Relaxed structures from a DFT study of Sn on Ta's site in Ta (Im-3m)

They can include metastable forms and reference structures, such as a clean host or a free molecule. Learned potentials proposed many of the starting structures, and made any amorphous part.

A periodic cell (SnTa215), relaxed in r2SCAN:
216
Lattice="-9.9163 9.9163 9.9163 9.9163 -9.9163 9.9163 9.9163 9.9163 -9.9163" pbc="T T T"
Ta 8.216 8.216 -8.216
Ta 6.592 6.592 -6.592
Ta 9.916 6.608 -6.608
Ta 6.608 9.916 -6.608
Ta 4.958 4.958 -4.958
Ta 8.269 4.956 -4.956
Ta 11.564 4.956 -4.956
Ta 4.956 8.269 -4.956
Ta 8.268 8.268 -4.964
Ta 4.956 11.564 -4.956
Ta 3.325 3.325 -3.325
Ta 6.609 3.301 -3.301
Ta 9.916 3.303 -3.303
Ta 13.223 3.301 -3.301
Ta 3.301 6.609 -3.301
Ta 6.616 6.616 -3.307
Ta 9.916 6.611 -3.306
Ta 3.303 9.916 -3.303
Ta 6.611 9.916 -3.306
Ta 3.301 13.223 -3.301
Ta 1.701 1.701 -1.701
Ta 8.261 1.653 -1.653
Ta 11.571 1.653 -1.653
Ta 8.265 4.958 -1.651
Ta 11.568 4.958 -1.651
Ta 1.653 8.261 -1.653
Ta 4.958 8.265 -1.651
Ta 8.264 8.264 -1.655
Ta 1.653 11.571 -1.653
Ta 4.958 11.568 -1.651
Ta 4.952 1.649 -1.649
Ta 14.881 1.649 -1.649
Ta 1.649 4.952 -1.649
Ta 4.961 4.961 -1.648
Ta 1.649 14.881 -1.649
Sn 0 0 0
Ta 3.308 0 0
Ta 6.625 0 0
Ta 9.916 0 0
Ta 13.208 0 0
Ta 16.525 0 0
Ta 0 3.308 0
Ta 3.309 3.309 0
Ta 6.611 3.305 0
Ta 9.916 3.305 0
Ta 13.222 3.305 0
Ta 0 6.625 0
Ta 3.305 6.611 0
Ta 6.613 6.613 0
Ta 9.916 6.611 0
Ta 0 9.916 0
Ta 3.305 9.916 0
Ta 6.611 9.916 0
Ta 0 13.208 0
Ta 3.305 13.222 0
Ta 0 16.525 0
Ta 4.952 -1.649 1.649
Ta 14.881 -1.649 1.649
Ta 4.952 1.649 1.649
Ta 14.881 1.649 1.649
Ta -1.649 4.952 1.649
Ta 1.649 4.952 1.649
Ta 4.961 4.961 1.648
Ta -1.649 14.881 1.649
Ta 1.649 14.881 1.649
Ta 1.701 -1.701 1.701
Ta 8.261 -1.653 1.653
Ta 11.571 -1.653 1.653
Ta -1.701 1.701 1.701
Ta 1.701 1.701 1.701
Ta 8.261 1.653 1.653
Ta 11.571 1.653 1.653
Ta 8.265 4.958 1.651
Ta 11.568 4.958 1.651
Ta -1.653 8.261 1.653
Ta 1.653 8.261 1.653
Ta 4.958 8.265 1.651
Ta 8.264 8.264 1.655
Ta -1.653 11.571 1.653
Ta 1.653 11.571 1.653
Ta 4.958 11.568 1.651
Ta 3.325 -3.325 3.325
Ta 6.609 -3.301 3.301
Ta 9.916 -3.303 3.303
Ta 13.223 -3.301 3.301
Ta 0 0 3.308
Ta 3.309 0 3.309
Ta 6.611 0 3.305
Ta 9.916 0 3.305
Ta 13.222 0 3.305
Ta -3.325 3.325 3.325
Ta 0 3.309 3.309
Ta 3.325 3.325 3.325
Ta 6.609 3.301 3.301
Ta 9.916 3.303 3.303
Ta 13.223 3.301 3.301
Ta -3.301 6.609 3.301
Ta 0 6.611 3.305
Ta 3.301 6.609 3.301
Ta 6.616 6.616 3.307
Ta 9.916 6.611 3.306
Ta -3.303 9.916 3.303
Ta 0 9.916 3.305
Ta 3.303 9.916 3.303
Ta 6.611 9.916 3.306
Ta -3.301 13.223 3.301
Ta 0 13.222 3.305
Ta 3.301 13.223 3.301
Ta 4.958 -4.958 4.958
Ta 8.269 -4.956 4.956
Ta 11.564 -4.956 4.956
Ta 8.265 -1.651 4.958
Ta 11.568 -1.651 4.958
Ta 1.649 -1.649 4.952
Ta 4.961 -1.648 4.961
Ta -1.649 1.649 4.952
Ta 1.649 1.649 4.952
Ta 4.961 1.648 4.961
Ta 8.265 1.651 4.958
Ta 11.568 1.651 4.958
Ta -4.958 4.958 4.958
Ta -1.648 4.961 4.961
Ta 1.648 4.961 4.961
Ta 4.958 4.958 4.958
Ta 8.269 4.956 4.956
Ta 11.564 4.956 4.956
Ta -4.956 8.269 4.956
Ta -1.651 8.265 4.958
Ta 1.651 8.265 4.958
Ta 4.956 8.269 4.956
Ta 8.268 8.268 4.964
Ta -4.956 11.564 4.956
Ta -1.651 11.568 4.958
Ta 1.651 11.568 4.958
Ta 4.956 11.564 4.956
Ta 6.592 -6.592 6.592
Ta 9.916 -6.608 6.608
Ta 3.301 -3.301 6.609
Ta 6.616 -3.307 6.616
Ta 9.916 -3.306 6.611
Ta 0 0 6.625
Ta 3.305 0 6.611
Ta 6.613 0 6.613
Ta 9.916 0 6.611
Ta -3.301 3.301 6.609
Ta 0 3.305 6.611
Ta 3.301 3.301 6.609
Ta 6.616 3.307 6.616
Ta 9.916 3.306 6.611
Ta -6.592 6.592 6.592
Ta -3.307 6.616 6.616
Ta 0 6.613 6.613
Ta 3.307 6.616 6.616
Ta 6.592 6.592 6.592
Ta 9.916 6.608 6.608
Ta -6.608 9.916 6.608
Ta -3.306 9.916 6.611
Ta 0 9.916 6.611
Ta 3.306 9.916 6.611
Ta 6.608 9.916 6.608
Ta 8.216 -8.216 8.216
Ta -8.216 8.216 8.216
Ta 8.216 8.216 8.216
Ta 4.956 -4.956 8.269
Ta 8.268 -4.964 8.268
Ta 1.653 -1.653 8.261
Ta 4.958 -1.651 8.265
Ta 8.264 -1.655 8.264
Ta -1.653 1.653 8.261
Ta 1.653 1.653 8.261
Ta 4.958 1.651 8.265
Ta 8.264 1.655 8.264
Ta -4.956 4.956 8.269
Ta -1.651 4.958 8.265
Ta 1.651 4.958 8.265
Ta 4.956 4.956 8.269
Ta 8.268 4.964 8.268
Ta -4.964 8.268 8.268
Ta -1.655 8.264 8.264
Ta 1.655 8.264 8.264
Ta 4.964 8.268 8.268
Ta 6.608 -6.608 9.916
Ta 3.303 -3.303 9.916
Ta 6.611 -3.306 9.916
Ta 0 0 9.916
Ta 3.305 0 9.916
Ta 6.611 0 9.916
Ta -3.303 3.303 9.916
Ta 0 3.305 9.916
Ta 3.303 3.303 9.916
Ta 6.611 3.306 9.916
Ta -6.608 6.608 9.916
Ta -3.306 6.611 9.916
Ta 0 6.611 9.916
Ta 3.306 6.611 9.916
Ta 6.608 6.608 9.916
Ta 4.956 -4.956 11.564
Ta 1.653 -1.653 11.571
Ta 4.958 -1.651 11.568
Ta -1.653 1.653 11.571
Ta 1.653 1.653 11.571
Ta 4.958 1.651 11.568
Ta -4.956 4.956 11.564
Ta -1.651 4.958 11.568
Ta 1.651 4.958 11.568
Ta 4.956 4.956 11.564
Ta 3.301 -3.301 13.223
Ta 0 0 13.208
Ta 3.305 0 13.222
Ta -3.301 3.301 13.223
Ta 0 3.305 13.222
Ta 3.301 3.301 13.223
Ta 1.649 -1.649 14.881
Ta -1.649 1.649 14.881
Ta 1.649 1.649 14.881
Ta 0 0 16.525
